Relaxed structures: GaSb/In0.625Ga0.375As0.6875Sb0.3125 on GaSb(001)

Each layer is strained to the substrate's lattice, and an alloy is one quasirandom cell.

Bulk In0.625Ga0.375As0.6875Sb0.3125, strained in its (001) plane (11 As, 6 Ga, 10 In and 5 Sb atoms), relaxed in r2SCAN+rVV10:
32
Lattice="8.6394 0 0 0 8.6394 0 0 0 12.0362" pbc="T T T"
Ga 8.638 4.323 0.745
In 4.333 0.057 0.781
Ga 4.321 4.259 0.79
Ga 8.625 8.612 0.753
As 2.159 4.3 2.061
As 6.48 4.303 2.061
As 2.049 0.022 2.173
As 6.592 0.023 2.173
In 2.198 6.434 3.598
In 6.439 6.449 3.575
In 2.109 2.219 3.704
In 6.52 2.206 3.681
As 4.333 6.457 5.127
As 4.33 2.177 5.182
As 8.615 2.31 5.292
Sb 8.622 6.373 5.267
In 4.327 8.607 6.648
In -0.001 0.108 6.716
In 4.409 4.348 6.734
Ga 8.546 4.255 6.814
Sb 2.064 4.367 8.303
As 6.581 4.37 8.307
Sb 2.169 8.582 8.414
Sb 6.476 8.572 8.414
Ga 6.618 6.347 9.829
In 6.513 2.273 9.933
Ga 2.016 6.438 9.912
In 2.143 2.196 10.025
Sb 4.332 6.361 11.246
As 4.347 2.278 11.427
As 8.621 6.449 11.37
As 8.624 2.16 11.525

A superlattice of the two layers (18 As, 33 Ga, 15 In and 30 Sb atoms), relaxed in r2SCAN:
96
Lattice="8.6394 0 0 0 8.6394 0 0 0 36.3841" pbc="T T T"
Ga 4.319 0.005 0.684
Ga 4.317 4.303 0.678
Ga 0.002 0.086 0.79
Ga 0.005 4.204 0.815
Sb 2.186 0.017 2.273
Sb 6.455 0.017 2.269
Sb 2.193 4.292 2.281
Sb 6.449 4.292 2.273
Ga 2.193 2.153 3.826
Ga 6.447 2.153 3.823
Ga 2.168 6.476 3.783
Ga 6.472 6.475 3.779
Sb 0 2.159 5.323
Sb -0.001 6.478 5.315
Sb 4.321 6.478 5.331
Sb 4.321 2.156 5.381
Ga 0 4.32 6.861
Ga 4.32 4.328 6.88
Ga 0 8.638 6.86
Ga 4.32 8.628 6.88
Sb 2.156 4.325 8.406
Sb 6.483 4.325 8.406
Sb 2.157 8.637 8.402
Sb 6.482 8.637 8.402
Ga 2.16 2.16 9.936
Ga 6.478 2.16 9.935
Ga 2.158 6.484 9.939
Ga 6.48 6.484 9.938
Sb 4.32 2.163 11.476
Sb 8.638 2.157 11.467
Sb 4.32 6.483 11.473
Sb 8.638 6.489 11.463
Ga 4.32 0.001 13.013
Ga 8.638 -0.001 13.006
Ga 4.321 4.325 13.013
Ga 8.637 4.328 12.979
Sb 2.154 0.002 14.545
Sb 6.484 0.001 14.549
Sb 2.137 4.335 14.521
Sb 6.501 4.336 14.529
Ga 2.128 2.181 16.051
Ga 6.509 2.178 16.059
Ga 2.139 6.477 16.082
Ga 6.497 6.48 16.092
Sb 4.314 2.234 17.515
Sb 0.003 2.155 17.635
Sb 4.313 6.423 17.581
Sb 0.003 6.5 17.66
Ga 4.317 4.296 19.126
Ga 0.007 0.019 19.221
In 4.301 0.043 19.218
Ga -0.001 4.317 19.164
As 2.177 4.298 20.471
As 6.458 4.299 20.462
As 6.575 0.048 20.602
As 2.053 0.045 20.656
In 2.2 6.426 22.037
In 6.437 6.452 21.993
In 6.493 2.22 22.123
In 2.133 2.244 22.164
As 4.339 6.458 23.567
As 4.333 2.187 23.66
As 8.609 2.322 23.721
Sb 8.616 6.373 23.699
In 4.328 8.6 25.107
In 8.638 0.116 25.155
In 4.41 4.362 25.197
Ga 8.54 4.258 25.258
Sb 2.055 4.365 26.756
As 6.585 4.371 26.763
Sb 2.162 8.58 26.871
Sb 6.483 8.569 26.872
Ga 6.622 6.341 28.292
In 6.517 2.275 28.396
Ga 2.012 6.43 28.373
In 2.14 2.197 28.492
Sb 4.335 6.343 29.705
As 8.619 6.439 29.84
As 4.351 2.287 29.892
As 8.621 2.164 30.005
In 4.348 0.049 31.254
Ga -0.001 4.326 31.28
Ga 4.322 4.257 31.318
Ga 8.619 8.602 31.259
As 2.071 0.001 32.635
As 2.161 4.299 32.611
As 6.481 4.302 32.619
As 6.578 0.001 32.685
In 2.227 6.463 34.124
In 6.414 6.452 34.145
In 2.124 2.16 34.192
In 6.517 2.173 34.21
As 4.316 2.149 35.713
As 4.315 6.478 35.742
As 0.006 2.157 35.793
Sb 0.007 6.455 35.794
